Relaxed structures: Ca(111) on Nb-ended Nb2AlC(0001) (211 MAX structure)

The metal film is strained to fit the substrate, and the learned potential PET-MAD placed it. DFT then relaxed the substrate's upper half and the film's two nearest planes, with the rest of the film rigid.

The strained film alone (28 Ca atoms), relaxed in r2SCAN+rVV10:
28
Lattice="9.2969 5.3676 0 -9.2969 5.3676 0 0 0 35.2275" pbc="T T F"
Ca 1.32 1.595 20.311
Ca -2.665 2.359 20.312
Ca 3.977 4.663 20.312
Ca -0.009 5.428 20.311
Ca -3.994 6.194 20.311
Ca 2.647 8.497 20.311
Ca -1.339 9.263 20.312
Ca 3.533 2.361 23.365
Ca -0.454 3.129 23.366
Ca -4.438 3.894 23.364
Ca 6.189 5.428 23.368
Ca 2.205 6.194 23.366
Ca -1.779 6.963 23.366
Ca 0.876 10.031 23.365
Ca -0.894 0.827 26.508
Ca 1.762 3.894 26.508
Ca -2.222 4.661 26.508
Ca -6.207 5.428 26.508
Ca 4.418 6.962 26.508
Ca 0.434 7.728 26.508
Ca -3.55 8.495 26.508
Ca 1.319 1.594 29.711
Ca -2.665 2.361 29.711
Ca 3.976 4.661 29.711
Ca -0.009 5.428 29.711
Ca -3.993 6.195 29.711
Ca 2.647 8.495 29.711
Ca -1.337 9.262 29.711

The substrate's slab alone (24 Al, 24 C and 48 Nb atoms), relaxed in r2SCAN+rVV10:
96
Lattice="9.2969 5.3676 0 -9.2969 5.3676 0 0 0 35.2275" pbc="T T F"
Al -3.099 1.789 5.5
Al 0 1.789 5.5
Al 3.099 1.789 5.5
Al -7.747 4.473 5.5
Al -4.648 4.473 5.5
Al -1.549 4.473 5.5
Al 1.55 4.473 5.5
Al 4.649 4.473 5.5
Al 7.748 4.473 5.5
Al -3.099 7.157 5.5
Al 0 7.157 5.5
Al 3.099 7.157 5.5
Nb -1.547 0.896 7.708
Nb 1.552 0.896 7.708
Nb -6.195 3.58 7.708
Nb -3.096 3.58 7.708
Nb 0.003 3.58 7.708
Nb 3.102 3.58 7.708
Nb 6.2 3.58 7.708
Nb -4.646 6.263 7.708
Nb -1.547 6.263 7.708
Nb 1.552 6.263 7.708
Nb 4.651 6.263 7.708
Nb 0.003 8.947 7.708
C 0.001 0.001 8.96
C -4.647 2.684 8.96
C -1.548 2.684 8.96
C 1.551 2.684 8.96
C 4.65 2.684 8.96
C -6.197 5.368 8.96
C -3.098 5.368 8.96
C 0.001 5.368 8.96
C 3.1 5.368 8.96
C 6.199 5.368 8.96
C -1.548 8.052 8.96
C 1.551 8.052 8.96
Nb -3.099 1.789 10.206
Nb 0 1.789 10.206
Nb 3.099 1.789 10.206
Nb -7.747 4.473 10.206
Nb -4.648 4.473 10.206
Nb -1.549 4.473 10.206
Nb 1.55 4.473 10.206
Nb 4.649 4.473 10.206
Nb 7.747 4.473 10.206
Nb -3.099 7.157 10.206
Nb 0 7.157 10.206
Nb 3.099 7.157 10.206
Al -1.55 0.895 12.439
Al 1.55 0.895 12.439
Al -6.198 3.578 12.439
Al -3.099 3.578 12.439
Al 0 3.578 12.439
Al 3.099 3.578 12.439
Al 6.198 3.578 12.439
Al -4.648 6.262 12.439
Al -1.549 6.262 12.439
Al 1.549 6.262 12.439
Al 4.648 6.262 12.439
Al 0 8.946 12.439
Nb 0 1.787 14.69
Nb -4.648 4.471 14.69
Nb -1.549 4.471 14.69
Nb 1.55 4.471 14.69
Nb 4.649 4.471 14.69
Nb -6.197 7.155 14.69
Nb -3.098 7.155 14.69
Nb 0 7.155 14.69
Nb 3.099 7.155 14.69
Nb 6.198 7.155 14.69
Nb -1.549 9.839 14.69
Nb 1.55 9.839 14.69
C -1.548 2.682 15.952
C 1.55 2.682 15.952
C -6.197 5.366 15.952
C -3.098 5.366 15.952
C 0.001 5.366 15.952
C 3.1 5.366 15.952
C 6.199 5.366 15.952
C -4.647 8.05 15.952
C -1.549 8.05 15.952
C 1.551 8.05 15.952
C 4.649 8.05 15.952
C 0.001 10.733 15.952
Nb -1.548 0.893 17.129
Nb -6.196 3.577 17.129
Nb -3.098 3.577 17.129
Nb 0.001 3.577 17.129
Nb 3.1 3.577 17.129
Nb -7.746 6.26 17.129
Nb -4.647 6.26 17.129
Nb -1.548 6.26 17.129
Nb 1.551 6.26 17.129
Nb 4.65 6.26 17.129
Nb -3.098 8.944 17.129
Nb 0.001 8.944 17.129

The strained film alone (28 Ca atoms), relaxed in r2SCAN+rVV10:
28
Lattice="9.2969 5.3676 0 -9.2969 5.3676 0 0 0 35.2275" pbc="T T F"
Ca 1.317 1.597 19.454
Ca -2.667 2.363 19.454
Ca 3.974 4.664 19.454
Ca -0.011 5.431 19.454
Ca -3.995 6.197 19.454
Ca 2.645 8.498 19.454
Ca -1.339 9.265 19.454
Ca 3.536 2.354 22.559
Ca -0.448 3.121 22.559
Ca -4.432 3.888 22.559
Ca 6.193 5.422 22.559
Ca 2.208 6.188 22.559
Ca -1.776 6.955 22.559
Ca 0.88 10.022 22.559
Ca -0.892 0.819 25.744
Ca 1.764 3.886 25.744
Ca -2.22 4.653 25.744
Ca -6.205 5.42 25.744
Ca 4.42 6.953 25.744
Ca 0.436 7.72 25.744
Ca -3.548 8.487 25.744
Ca 1.321 1.586 28.948
Ca -2.663 2.353 28.948
Ca 3.978 4.653 28.948
Ca -0.007 5.42 28.948
Ca -3.991 6.187 28.948
Ca 2.65 8.487 28.948
Ca -1.335 9.254 28.948
